Relaxed structures: Fm-3m Cu(100) on F-43m GaAs(100)

5 cells of Cu(100) on 2 of GaAs(100), with [031] along [001]; the film is strained by +0.1% and +0.1% in the plane and −0.1% along its normal. The learned potential PET-MAD placed the film on the substrate, for up to three pairs of terminations. DFT then relaxed up to 6 Å on each side of the interface, with the rest of the substrate held and the rest of the film rigid, and the same atoms of each slab alone.

The strained slab of Fm-3m Cu(100) alone (Cu35), relaxed in r2SCAN+rVV10:
35
Lattice="3.9949 3.9949 0 -3.9949 3.9949 0 0 0 24" pbc="T T F"
Cu 1.671 2.775 6.728
Cu -0.727 3.574 6.728
Cu -3.124 4.373 6.728
Cu 2.469 5.173 6.728
Cu 0.072 5.971 6.728
Cu 0.072 1.977 8.452
Cu -2.325 2.775 8.452
Cu 3.268 3.575 8.452
Cu 0.871 4.374 8.452
Cu -1.526 5.172 8.453
Cu 1.67 2.776 10.229
Cu -0.726 3.575 10.229
Cu -3.124 4.373 10.229
Cu 2.469 5.173 10.229
Cu 0.072 5.971 10.229
Cu 0.073 1.977 12.003
Cu -2.324 2.776 12.003
Cu 3.269 3.575 12.003
Cu 0.872 4.374 12.003
Cu -1.525 5.173 12.003
Cu 1.671 2.776 13.754
Cu -0.726 3.575 13.754
Cu -3.123 4.374 13.754
Cu 2.47 5.173 13.754
Cu 0.073 5.972 13.754
Cu 0.071 1.975 15.529
Cu -2.326 2.774 15.529
Cu 3.267 3.573 15.529
Cu 0.87 4.372 15.529
Cu -1.527 5.171 15.529
Cu 1.67 2.773 17.244
Cu -0.727 3.572 17.244
Cu -3.124 4.371 17.244
Cu 2.469 5.17 17.244
Cu 0.072 5.969 17.244

The interface (As16Cu35Ga16), relaxed in r2SCAN+rVV10:
67
Lattice="3.9949 3.9949 0 -3.9949 3.9949 0 0 0 46.08" pbc="T T F"
Ga -3.994 3.994 6.632
As -0.006 2.286 6.727
As -0.003 5.702 6.726
Ga 1.994 1.995 8.234
Ga 1.993 5.991 8.233
As -2 3.992 9.682
As 1.999 3.991 9.68
Ga 0 0 11.089
Ga 0 3.995 11.089
As 0 1.998 12.501
As 0 5.992 12.501
Ga -1.997 1.997 13.914
Ga 1.998 1.998 13.914
As -1.998 3.995 15.326
As 1.997 3.995 15.326
Ga 0 0 16.739
Ga 0 3.995 16.739
As 0 1.998 18.151
As 0 5.992 18.151
Ga -1.997 1.997 19.564
Ga 1.998 1.998 19.564
As -1.998 3.995 20.976
As 1.997 3.995 20.976
Ga 0 0 22.401
Ga 0 3.995 22.364
As 0.012 2.025 23.792
As -0.013 5.965 23.791
Ga 1.997 1.997 25.239
Ga 1.996 5.992 25.182
As -2.306 3.971 26.653
As 2.303 4.018 26.651
Ga -0.001 3.986 27.381
Cu -0.003 7.981 28.64
Cu 0.787 2.34 29.041
Cu -1.641 3.188 28.977
Cu 1.635 4.784 28.977
Cu -0.795 5.632 29.04
Cu -0.804 1.562 30.707
Cu 2.421 3.199 30.742
Cu -0.003 3.986 30.739
Cu -2.428 4.773 30.742
Cu 0.797 6.41 30.705
Cu 0.797 2.39 32.513
Cu -1.597 3.176 32.504
Cu 1.589 4.796 32.504
Cu -0.804 5.582 32.513
Cu -0.004 7.981 32.524
Cu -0.803 1.589 34.298
Cu 2.393 3.187 34.298
Cu -0.004 3.986 34.298
Cu -2.401 4.785 34.298
Cu 0.795 6.383 34.298
Cu 0.795 2.388 36.049
Cu -1.602 3.187 36.049
Cu 1.594 4.785 36.049
Cu -0.802 5.584 36.049
Cu -0.004 7.981 36.049
Cu -0.804 1.587 37.824
Cu 2.392 3.185 37.824
Cu -0.005 3.984 37.824
Cu -2.402 4.783 37.824
Cu 0.794 6.381 37.824
Cu 0.794 2.385 39.54
Cu -1.603 3.184 39.54
Cu 1.593 4.782 39.54
Cu -0.804 5.581 39.54
Cu -0.005 7.978 39.54
